Relaxed structures from a DFT study of an O vacancy near the interface of SiO2 on GaN(1-100)

They can include metastable forms and reference structures, such as a clean host or a free molecule. Learned potentials proposed many of the starting structures, and made any amorphous part.

A periodic cell (Ga80H4N80O69Si35, charge +2), relaxed in r2SCAN:
268
Lattice="12.7344 0 0 0 10.3688 0 -0.7418 0.9081 25.2844" pbc="T T T"
N 10.894 4.71 0.397
Ga 10.902 2.744 0.564
Ga 1.382 2.777 0.634
N 7.704 4.596 0.647
N 1.376 4.726 0.635
N 4.564 5.012 0.551
Ga 10.939 7.944 0.639
Ga 1.367 8.048 0.608
N 10.839 9.9 0.62
N 1.491 10.033 0.584
Ga 7.802 8.013 0.727
Ga 7.686 2.661 0.796
Ga 4.566 3.043 0.932
N 4.627 9.797 0.9
N 7.676 9.982 0.891
Ga 4.578 7.919 1.27
Ga 12.51 0.23 1.487
N 12.511 2.179 1.534
Ga 9.352 5.351 1.533
Ga 12.465 5.421 1.462
N 3.009 2.228 1.614
N 9.342 2.151 1.622
Ga 2.886 5.448 1.618
N 9.375 7.299 1.639
N 12.554 7.377 1.581
Ga 3.007 0.247 1.675
Ga 9.339 0.203 1.704
Ga 6.239 5.399 1.679
N 2.857 7.362 1.72
Ga 6.127 0.254 1.806
N 6.051 2.221 1.759
N 6.272 7.312 1.774
N 12.502 4.776 3.325
Ga 12.501 2.816 3.394
N 2.97 4.775 3.421
N 9.34 4.757 3.389
Ga 12.523 7.997 3.431
N 12.525 9.96 3.35
Ga 2.959 2.827 3.518
Ga 9.346 2.807 3.462
N 6.147 4.768 3.485
Ga 9.369 7.961 3.482
N 9.346 9.921 3.498
N 2.963 9.975 3.483
Ga 6.14 2.829 3.606
Ga 2.901 8.02 3.578
Ga 6.214 8.002 3.619
N 6.147 9.953 3.587
N 1.347 2.189 4.347
Ga 10.94 5.403 4.343
Ga 1.339 0.235 4.372
Ga 10.957 0.212 4.373
N 4.531 2.181 4.437
N 7.764 2.171 4.403
N 10.939 2.171 4.355
Ga 1.334 5.407 4.351
Ga 4.545 5.427 4.407
Ga 7.779 5.4 4.401
N 1.334 7.358 4.429
N 4.543 7.378 4.411
N 10.963 7.352 4.388
Ga 4.538 0.229 4.469
Ga 7.775 0.216 4.453
N 7.797 7.345 4.452
Ga 1.355 2.819 6.219
Ga 10.929 2.814 6.214
N 1.359 4.772 6.18
N 4.554 4.781 6.224
N 7.759 4.765 6.221
N 10.932 4.768 6.179
Ga 10.956 7.994 6.246
N 10.947 9.949 6.202
N 1.363 9.959 6.198
Ga 4.548 2.827 6.278
Ga 7.762 2.814 6.261
Ga 1.358 8.004 6.279
Ga 4.543 8.002 6.292
Ga 7.771 7.997 6.297
N 4.541 9.95 6.266
N 7.756 9.948 6.263
N 2.943 2.179 7.13
N 6.158 2.18 7.144
N 12.508 2.176 7.13
Ga 2.945 5.416 7.144
N 9.352 2.176 7.157
Ga 6.163 5.41 7.157
Ga 9.357 5.403 7.159
Ga 12.509 5.409 7.152
N -0.206 7.36 7.207
N 2.948 7.368 7.198
N 6.148 7.361 7.165
N 9.374 7.354 7.165
Ga 2.941 10.594 7.169
Ga 6.149 10.592 7.168
Ga 9.363 10.59 7.16
Ga 12.52 10.59 7.159
Ga -0.232 2.82 8.977
Ga 2.953 2.821 8.972
Ga 6.162 2.824 8.993
Ga 9.34 2.818 9.018
N -0.225 4.775 8.981
N 2.949 4.778 8.962
N 6.165 4.777 8.982
N 9.351 4.767 8.987
Ga 6.138 8.001 9.022
Ga 9.373 8.001 9.005
N 6.14 9.95 8.978
N -0.21 9.95 8.98
N 2.95 9.955 8.984
N 9.351 9.957 8.98
Ga -0.184 8.002 9.073
Ga 2.95 8.01 9.073
N 1.361 2.163 9.852
N 4.56 2.17 9.855
N 7.738 2.196 9.939
N 10.929 2.186 9.931
Ga 1.365 5.44 9.913
Ga 4.553 5.426 9.879
Ga 7.765 5.391 9.936
N 7.761 7.343 9.858
Ga 1.372 10.567 9.941
Ga 4.545 10.579 9.914
Ga 7.735 10.609 9.877
Ga 10.942 10.595 9.913
Ga 10.926 5.397 9.955
N 4.545 7.376 9.981
N 10.951 7.351 9.956
N 1.396 7.385 10.08
Ga 1.37 2.858 11.64
Ga 4.549 2.833 11.664
N 1.357 4.82 11.716
N 4.555 4.79 11.674
Ga 7.769 8.021 11.651
N 4.525 9.946 11.727
N 10.945 9.942 11.721
N 7.718 9.966 11.67
Ga 7.71 2.821 11.813
Ga 10.937 2.837 11.782
N 7.781 4.762 11.786
N 10.903 4.784 11.8
Ga 10.956 7.994 11.784
N 1.379 9.922 11.757
Ga 4.568 8.012 11.861
Ga 1.41 8.004 12.035
N 2.946 2.219 12.518
N -0.17 2.139 12.618
N 9.333 2.135 12.638
N 6.245 7.321 12.613
N 9.317 7.412 12.649
Ga 9.321 10.57 12.597
N 6.088 2.127 12.715
Ga 2.98 5.402 12.661
Ga 6.143 5.367 12.651
Ga -0.208 10.54 12.696
Ga 6.13 10.534 12.669
Ga 2.954 10.608 12.723
Ga -0.218 5.364 12.753
Ga 9.334 5.433 12.803
N -0.244 7.316 12.916
N 3.094 7.356 13.122
H 9.358 2.411 13.623
Si 2.896 2.856 14.167
O 2.889 4.445 14.167
O 5.987 4.4 14.177
O 6.092 9.526 14.19
O 9.161 9.763 14.192
H 2.866 10.27 14.196
Si 0.038 2.761 14.251
Si 5.759 2.828 14.325
O -0.186 4.343 14.255
Si 6.37 7.953 14.264
Si 9.215 8.167 14.262
O -0.238 9.616 14.272
Si 12.147 8.075 14.525
O 9.43 5.04 14.578
O 1.509 2.292 14.785
O 4.276 2.337 14.816
Si 3.632 7.475 14.911
O 7.827 7.586 14.896
O 10.604 7.738 14.945
O 5.208 7.067 14.957
O 11.653 1.95 15.084
O 6.687 2.156 15.43
O 3.695 8.932 15.675
O 0.169 7.41 15.78
O 2.859 6.463 15.906
Si 9.322 4.751 16.156
O 7.864 4.18 16.532
Si 11.373 2.381 16.611
O 10.344 3.586 16.605
Si 7.257 2.731 16.823
O 8.252 1.527 17.167
O 9.593 5.933 17.227
O 0.029 2.887 17.262
Si 3.896 9.236 17.268
Si 0.085 7.651 17.393
O 10.814 1.127 17.463
Si 2.78 6.492 17.538
O 0.375 9.238 17.572
O 2.787 10.37 17.614
O 1.239 6.679 17.991
O 3.616 7.808 17.994
O 5.282 9.719 17.995
O 6.247 2.971 18.052
Si 9.376 1.116 18.204
O 11.463 7.349 18.203
O 3.416 5.204 18.284
Si 1.416 10.104 18.433
Si 10.103 6.576 18.609
Si 0.414 2.638 18.809
O 9.084 10.031 18.766
O 0.815 1.096 19.004
O 1.596 3.605 19.234
O 8.916 7.525 19.161
O 9.372 2.224 19.391
O 4.099 2.853 19.402
Si 3.085 4.099 19.427
Si 5.692 2.62 19.511
Si 5.644 9.92 19.586
O 11.905 3.012 19.749
O 1.785 9.184 19.695
Si 8.572 8.942 19.82
O 6.02 1.093 19.885
O 10.416 5.615 19.912
O 6.959 9.065 20.038
Si 10.588 2.42 20.438
O 4.335 9.591 20.527
O 6.317 3.534 20.717
O 3.256 7.26 20.69
Si 2.918 8.826 20.744
O 3.202 4.699 20.938
O 10.968 0.95 20.982
O 8.16 5.38 21.198
O 9.451 9.139 21.197
Si 9.765 5.102 21.305
O 5.493 5.979 21.288
O 10.071 3.521 21.504
Si 6.669 4.871 21.532
Si 3.88 6.037 21.476
O 12.088 8.992 21.808
Si 10.742 9.937 21.779
O 2.152 9.097 22.159
O 10.37 5.789 22.691
Si 0.645 9.265 22.771
O 3.43 6.232 23.067
O 0.422 10.861 23.105
O 6.655 4.729 23.182
O 10.511 10.441 23.303
O 8.168 11.2 23.83
O 2.774 0.875 23.911
O 8.295 6.649 23.937
O 5.436 10.662 23.865
Si 9.905 6.486 24.076
O 5.689 6.978 24.122
Si 6.912 5.925 24.226
O 0.692 8.418 24.159
Si 9.735 1.071 24.263
Si 1.189 1.264 24.26
O 10.1 2.632 24.334
O 0.969 2.843 24.335
Si 4.107 6.916 24.329
O 10.495 7.934 24.367
Si 6.741 1.086 24.519
H 7.176 8.75 24.506
Si 3.978 10.363 24.467
O 6.377 2.636 24.611
O 3.772 8.595 24.568
H 0.678 5.99 24.96

A periodic cell (Ga80H4N80O69Si35, charge +1, net moment 1 μB), relaxed in r2SCAN:
268
Lattice="12.7344 0 0 0 10.3688 0 -0.7418 0.9081 25.2844" pbc="T T T"
N 10.89 4.701 0.403
N 4.555 5.147 0.54
Ga 10.9 2.732 0.576
Ga 4.574 2.805 0.567
N 1.378 4.708 0.65
Ga 1.373 8.034 0.618
N 10.844 9.886 0.633
N 1.484 10.013 0.59
Ga 1.406 2.756 0.666
N 7.69 4.594 0.652
Ga 10.936 7.931 0.654
Ga 7.792 8.001 0.743
Ga 7.675 2.657 0.829
N 4.628 9.793 0.921
N 7.687 9.967 0.902
Ga 4.575 7.897 1.252
Ga 12.517 0.222 1.492
N 12.505 2.168 1.545
Ga 9.333 5.339 1.535
Ga 12.473 5.405 1.465
N 9.35 2.147 1.643
N 3.005 2.195 1.638
Ga 2.927 5.424 1.593
N 12.552 7.362 1.586
Ga 3.004 0.244 1.689
Ga 9.34 0.201 1.713
Ga 6.178 5.375 1.655
N 9.374 7.287 1.65
N 2.849 7.359 1.728
Ga 6.135 0.249 1.82
N 6.055 2.187 1.761
N 6.274 7.309 1.788
N 12.499 4.766 3.334
Ga 12.506 2.804 3.398
N 9.339 4.75 3.397
N 2.969 4.77 3.419
Ga 12.526 7.987 3.433
N 12.527 9.951 3.361
Ga 2.978 2.817 3.477
Ga 9.344 2.799 3.472
N 6.143 4.761 3.48
Ga 9.365 7.953 3.487
N 9.347 9.914 3.51
N 2.962 9.958 3.499
Ga 6.122 2.816 3.564
Ga 2.902 8.007 3.572
Ga 6.21 7.991 3.615
N 6.15 9.938 3.604
Ga 1.345 5.395 4.34
Ga 10.938 5.395 4.34
Ga 1.345 0.235 4.372
Ga 10.959 0.206 4.374
N 1.355 2.187 4.354
N 4.531 2.173 4.445
N 7.757 2.17 4.41
N 10.941 2.164 4.369
Ga 4.543 5.412 4.397
Ga 7.766 5.389 4.389
N 1.333 7.348 4.436
N 10.963 7.346 4.395
N 4.542 7.366 4.421
Ga 4.539 0.224 4.467
Ga 7.771 0.216 4.454
N 7.796 7.336 4.46
Ga 1.359 2.814 6.209
Ga 10.93 2.81 6.215
N 1.359 4.769 6.184
N 4.553 4.776 6.229
N 7.757 4.762 6.223
N 10.932 4.765 6.185
Ga 10.957 7.99 6.244
N 10.948 9.945 6.211
N 1.363 9.955 6.206
Ga 4.548 2.821 6.267
Ga 7.758 2.81 6.253
Ga 1.359 7.999 6.274
Ga 4.542 7.996 6.285
Ga 7.77 7.992 6.293
N 4.542 9.944 6.274
N 7.757 9.944 6.271
N 2.945 2.177 7.136
N 12.51 2.175 7.137
Ga 2.945 5.412 7.139
Ga 12.511 5.405 7.146
N 6.158 2.177 7.151
N 9.35 2.175 7.163
Ga 6.161 5.407 7.15
Ga 9.354 5.4 7.152
N -0.206 7.358 7.213
N 2.947 7.365 7.204
N 6.147 7.358 7.171
N 9.374 7.352 7.17
Ga 2.942 10.591 7.165
Ga 6.148 10.589 7.165
Ga 9.362 10.589 7.157
Ga 12.522 10.589 7.157
Ga -0.23 2.82 8.975
Ga 2.954 2.82 8.967
Ga 6.162 2.824 8.988
Ga 9.339 2.818 9.014
N -0.225 4.776 8.985
N 2.949 4.778 8.966
N 6.165 4.777 8.985
N 9.351 4.767 8.99
Ga 6.138 8 9.017
Ga 9.373 8.001 9.001
N 6.141 9.95 8.983
N -0.21 9.95 8.985
N 2.95 9.954 8.989
N 9.351 9.957 8.985
Ga -0.184 8.002 9.069
Ga 2.951 8.01 9.068
N 1.362 2.164 9.857
N 4.561 2.171 9.859
N 7.738 2.197 9.943
N 10.929 2.188 9.936
Ga 1.365 5.441 9.91
Ga 4.553 5.426 9.875
Ga 7.764 5.391 9.931
N 7.761 7.344 9.861
Ga 1.373 10.568 9.938
Ga 4.545 10.579 9.911
Ga 7.735 10.61 9.875
Ga 10.942 10.597 9.911
Ga 10.926 5.398 9.952
N 4.545 7.376 9.985
N 10.952 7.352 9.959
N 1.397 7.386 10.085
Ga 1.372 2.86 11.639
Ga 7.769 8.024 11.648
Ga 4.549 2.836 11.662
N 1.357 4.823 11.719
N 4.556 4.793 11.676
N 4.524 9.949 11.73
N 10.945 9.945 11.724
N 7.718 9.969 11.672
Ga 7.711 2.823 11.809
Ga 10.938 2.839 11.78
N 7.781 4.765 11.787
N 10.902 4.787 11.803
Ga 10.956 7.997 11.782
N 1.38 9.925 11.76
Ga 4.568 8.014 11.856
Ga 1.409 8.005 12.028
N 2.947 2.223 12.521
N -0.168 2.142 12.623
N 9.334 2.138 12.641
Ga 6.143 5.37 12.648
N 6.246 7.325 12.615
Ga 9.322 10.573 12.595
N 6.089 2.131 12.717
Ga 2.981 5.405 12.66
N 9.317 7.416 12.651
Ga -0.207 10.543 12.695
Ga 6.131 10.537 12.667
Ga 2.954 10.611 12.722
Ga -0.218 5.367 12.752
Ga 9.333 5.436 12.802
N -0.244 7.319 12.919
N 3.095 7.359 13.123
H 9.358 2.413 13.626
Si 2.899 2.861 14.168
O 2.893 4.45 14.168
O 5.988 4.405 14.178
O 6.095 9.531 14.191
O 9.162 9.768 14.193
H 2.862 10.28 14.197
Si 0.041 2.766 14.253
Si 5.762 2.832 14.323
O -0.186 4.348 14.257
Si 6.371 7.957 14.263
Si 9.216 8.171 14.261
O -0.24 9.621 14.274
Si 12.147 8.08 14.524
O 9.416 5.054 14.583
O 1.512 2.301 14.79
O 4.28 2.343 14.82
Si 3.633 7.479 14.908
O 7.827 7.593 14.899
O 10.604 7.742 14.947
O 5.209 7.072 14.96
O 11.658 1.956 15.09
O 6.696 2.164 15.427
O 3.698 8.937 15.668
O 0.167 7.417 15.783
O 2.858 6.469 15.905
Si 9.313 4.763 16.159
O 7.856 4.192 16.543
Si 11.369 2.394 16.614
O 10.332 3.592 16.596
Si 7.248 2.741 16.828
O 8.243 1.54 17.183
O 9.593 5.939 17.234
O 0.019 2.912 17.267
Si 3.898 9.245 17.261
Si 0.084 7.661 17.396
O 10.809 1.14 17.463
Si 2.781 6.501 17.539
O 0.372 9.249 17.572
O 2.786 10.378 17.598
O 6.221 2.978 18.039
O 1.24 6.692 17.992
O 3.619 7.817 17.984
O 5.282 9.729 17.991
Si 9.374 1.127 18.213
O 11.463 7.354 18.205
O 3.414 5.212 18.283
Si 1.419 10.118 18.426
Si 10.102 6.582 18.619
Si 0.412 2.656 18.811
O 9.089 10.038 18.767
O 0.822 1.115 18.987
O 1.589 3.627 19.236
O 8.918 7.537 19.164
O 9.374 2.233 19.398
O 4.087 2.864 19.408
Si 3.08 4.118 19.439
Si 5.681 2.634 19.509
Si 5.643 9.931 19.585
O 1.792 9.204 19.687
O 11.904 3.017 19.755
Si 8.576 8.954 19.828
O 6.016 1.106 19.874
O 10.414 5.621 19.918
O 6.962 9.08 20.033
Si 10.589 2.424 20.451
O 4.334 9.603 20.521
O 6.315 3.55 20.7
O 3.261 7.269 20.651
Si 2.918 8.831 20.741
O 3.198 4.722 20.944
O 10.97 0.951 20.982
O 8.157 5.382 21.192
O 9.456 9.15 21.2
Si 9.761 5.109 21.316
O 5.491 5.994 21.26
O 10.071 3.527 21.509
Si 6.66 4.886 21.531
Si 3.881 6.065 21.479
O -0.64 8.99 21.802
Si 10.754 9.939 21.79
O 2.149 9.086 22.151
O 10.37 5.795 22.694
Si 0.648 9.258 22.779
O 3.429 6.303 23.048
O 0.434 10.852 23.101
O 6.632 4.737 23.168
O 10.543 10.444 23.312
O 8.187 11.118 23.831
O 2.767 0.888 23.924
O 8.287 6.621 23.934
O 5.441 10.714 23.88
Si 9.895 6.477 24.09
O 5.691 6.991 24.095
Si 6.891 5.92 24.232
O 0.687 8.408 24.16
Si 9.738 1.048 24.278
Si 1.179 1.258 24.273
O 10.073 2.615 24.345
O 0.903 2.826 24.343
Si 4.106 6.959 24.336
O 10.475 7.931 24.371
Si 6.777 1.079 24.532
O 3.788 8.653 24.542
H 7.173 8.73 24.524
Si 3.986 10.397 24.488
O 6.526 2.646 24.594
H 0.682 5.952 24.968

A periodic cell (Ga80H4N80O69Si35), relaxed in r2SCAN:
268
Lattice="12.7344 0 0 0 10.3688 0 -0.7418 0.9081 25.2844" pbc="T T T"
Ga 4.589 2.62 0.216
N 10.885 4.69 0.405
N 4.546 5.423 0.545
Ga 10.897 2.717 0.585
N 7.676 4.594 0.649
Ga 1.366 8.025 0.623
N 10.846 9.874 0.645
N 1.47 9.992 0.591
Ga 1.428 2.728 0.694
N 1.374 4.687 0.655
Ga 10.932 7.919 0.667
Ga 7.793 7.998 0.753
Ga 7.664 2.651 0.865
N 4.628 9.762 0.942
N 7.7 9.957 0.906
Ga 4.571 7.816 1.203
Ga 12.521 0.217 1.496
Ga 9.32 5.329 1.535
Ga 12.475 5.387 1.466
N 12.495 2.159 1.556
Ga 2.928 5.424 1.573
Ga 6.155 5.377 1.636
N 12.543 7.344 1.591
Ga 3.004 0.226 1.702
Ga 9.339 0.203 1.722
N 2.977 2.139 1.657
N 9.363 2.147 1.666
N 9.377 7.276 1.66
N 2.821 7.372 1.74
Ga 6.138 0.23 1.833
N 6.085 2.133 1.774
N 6.295 7.32 1.806
N 12.497 4.755 3.341
Ga 2.985 2.792 3.442
Ga 12.509 2.791 3.403
N 9.336 4.742 3.403
N 2.969 4.758 3.408
Ga 12.529 7.976 3.433
N 12.528 9.94 3.371
Ga 6.119 2.791 3.532
Ga 9.344 2.789 3.485
N 6.138 4.747 3.469
Ga 9.36 7.944 3.491
N 2.962 9.941 3.523
N 9.347 9.905 3.521
Ga 2.903 8.001 3.567
Ga 6.207 7.984 3.613
N 6.152 9.921 3.628
Ga 1.352 5.381 4.33
Ga 10.936 5.388 4.337
Ga 1.35 0.233 4.373
Ga 10.961 0.199 4.376
N 1.353 2.183 4.372
N 7.761 2.166 4.432
N 10.944 2.155 4.386
Ga 4.54 5.395 4.383
Ga 7.754 5.378 4.379
N 1.332 7.335 4.444
N 4.539 7.349 4.428
N 10.963 7.339 4.403
Ga 4.539 0.218 4.466
Ga 7.768 0.215 4.457
N 4.531 2.164 4.451
N 7.795 7.324 4.471
Ga 1.36 2.808 6.207
Ga 10.931 2.803 6.219
N 1.359 4.763 6.189
N 4.552 4.769 6.231
N 7.755 4.758 6.227
N 10.931 4.76 6.192
Ga 10.956 7.984 6.244
N 1.361 9.948 6.217
N 10.948 9.939 6.221
Ga 4.548 2.814 6.257
Ga 7.756 2.805 6.254
Ga 1.358 7.993 6.27
Ga 4.541 7.988 6.277
Ga 7.769 7.986 6.29
N 4.542 9.937 6.284
N 7.759 9.938 6.283
N 2.946 2.172 7.144
N 12.511 2.171 7.15
Ga 2.946 5.406 7.133
Ga 6.158 5.402 7.144
Ga 9.352 5.396 7.148
Ga 12.513 5.401 7.142
N 6.156 2.172 7.161
N 9.351 2.172 7.176
N 9.374 7.348 7.177
N -0.206 7.353 7.221
N 2.947 7.359 7.211
N 6.145 7.353 7.177
Ga 2.943 10.587 7.163
Ga 6.147 10.584 7.164
Ga 9.362 10.586 7.159
Ga 12.523 10.586 7.157
Ga -0.23 2.818 8.976
Ga 2.954 2.818 8.964
Ga 6.16 2.821 8.986
Ga 9.34 2.816 9.015
N -0.225 4.774 8.991
N 2.948 4.776 8.971
N 6.164 4.775 8.989
N 9.35 4.766 8.995
Ga 6.137 7.998 9.013
Ga 9.372 7.999 9
N -0.211 9.948 8.993
N 6.14 9.947 8.99
N 2.95 9.952 8.996
N 9.352 9.955 8.994
Ga -0.185 7.999 9.067
Ga 2.951 8.007 9.064
N 1.363 2.163 9.864
N 4.56 2.169 9.866
N 7.737 2.196 9.949
N 10.93 2.187 9.946
Ga 1.365 5.439 9.909
Ga 4.552 5.424 9.872
Ga 7.763 5.391 9.928
N 7.761 7.344 9.866
Ga 1.373 10.567 9.937
Ga 4.545 10.578 9.91
Ga 7.734 10.609 9.875
Ga 10.942 10.597 9.912
Ga 10.925 5.397 9.95
N 4.544 7.375 9.989
N 10.951 7.351 9.965
N 1.397 7.384 10.09
Ga 1.372 2.861 11.64
Ga 7.768 8.025 11.648
Ga 4.549 2.836 11.661
N 1.357 4.824 11.723
N 4.556 4.793 11.678
N 4.524 9.949 11.735
N 10.945 9.946 11.73
N 7.718 9.97 11.677
Ga 7.712 2.823 11.807
Ga 10.938 2.84 11.783
N 7.781 4.766 11.79
N 10.902 4.788 11.809
Ga 10.955 7.998 11.781
N 1.379 9.925 11.764
Ga 4.568 8.014 11.853
Ga 1.408 8.005 12.023
N 2.948 2.225 12.527
N -0.167 2.143 12.63
N 9.333 2.14 12.647
Ga 6.143 5.371 12.646
N 6.246 7.326 12.618
Ga 9.32 10.575 12.597
N 6.089 2.132 12.719
Ga 2.981 5.405 12.659
N 9.316 7.418 12.654
Ga -0.207 10.543 12.697
Ga 6.13 10.537 12.667
Ga 2.953 10.611 12.723
Ga -0.218 5.367 12.752
Ga 9.332 5.438 12.801
N -0.244 7.32 12.922
N 3.096 7.359 13.124
H 9.354 2.414 13.632
Si 2.903 2.863 14.171
O 5.989 4.407 14.18
O 2.898 4.452 14.171
O 6.097 9.532 14.195
O 9.162 9.77 14.197
H 2.856 10.288 14.2
Si 0.044 2.768 14.257
Si 5.765 2.834 14.322
O -0.185 4.351 14.262
Si 6.37 7.958 14.264
Si 9.215 8.173 14.262
O -0.241 9.623 14.278
Si 12.146 8.081 14.524
O 9.413 5.064 14.587
O 1.515 2.307 14.798
O 4.283 2.346 14.825
Si 3.632 7.48 14.903
O 7.827 7.596 14.903
O 10.603 7.746 14.95
O 5.21 7.073 14.963
O 11.663 1.957 15.097
O 6.704 2.167 15.423
O 3.699 8.941 15.658
O 0.165 7.417 15.784
O 2.855 6.474 15.902
Si 9.308 4.769 16.162
O 7.85 4.2 16.547
Si 11.366 2.4 16.617
O 10.322 3.591 16.591
Si 7.244 2.746 16.828
O 8.24 1.549 17.192
O 9.594 5.94 17.241
O 0.009 2.931 17.274
Si 3.899 9.251 17.251
Si 0.083 7.668 17.396
O 10.806 1.145 17.464
Si 2.783 6.506 17.536
O 0.368 9.257 17.563
O 2.785 10.384 17.579
O 6.203 2.98 18.026
O 1.243 6.702 17.991
O 3.625 7.822 17.97
O 5.281 9.736 17.982
Si 9.373 1.135 18.22
O 11.463 7.357 18.205
O 3.412 5.215 18.277
Si 1.421 10.125 18.414
Si 10.104 6.585 18.627
Si 0.411 2.666 18.816
O 9.089 10.045 18.77
O 0.826 1.124 18.971
O 1.587 3.639 19.236
O 8.92 7.545 19.162
O 9.379 2.243 19.401
O 4.081 2.872 19.408
Si 3.079 4.13 19.445
Si 5.675 2.642 19.505
Si 5.639 9.937 19.58
O 1.796 9.21 19.67
O 11.906 3.015 19.766
Si 8.577 8.96 19.834
O 6.014 1.113 19.862
O 10.416 5.625 19.922
O 6.96 9.088 20.026
Si 10.59 2.424 20.463
O 4.329 9.611 20.509
O 3.267 7.273 20.61
O 6.321 3.56 20.681
Si 2.914 8.831 20.733
O 3.196 4.739 20.943
O 10.964 0.947 20.981
O 8.158 5.383 21.183
O 5.493 6.002 21.221
O 9.456 9.154 21.203
Si 9.76 5.114 21.326
O 10.072 3.53 21.513
Si 6.655 4.895 21.524
Si 3.886 6.086 21.471
O -0.64 8.982 21.796
Si 10.759 9.936 21.801
O 2.139 9.072 22.133
O 10.375 5.799 22.694
Si 0.648 9.249 22.783
O 3.437 6.368 23.021
O 6.607 4.741 23.148
O 0.439 10.841 23.094
O 10.566 10.441 23.319
O 8.204 11.052 23.828
O 2.751 0.904 23.939
O 8.285 6.586 23.924
O 5.443 10.801 23.895
Si 9.888 6.466 24.1
O 5.706 7.008 24.051
Si 6.874 5.911 24.229
O 0.683 8.395 24.158
Si 9.741 1.028 24.291
Si 1.159 1.252 24.285
O 0.828 2.807 24.348
Si 4.119 7.042 24.305
O 10.062 2.598 24.351
O 10.457 7.926 24.373
Si 6.816 1.091 24.544
O 3.817 8.732 24.463
H 7.176 8.709 24.537
Si 3.994 10.446 24.507
O 6.702 2.668 24.584
H 0.677 5.915 24.969
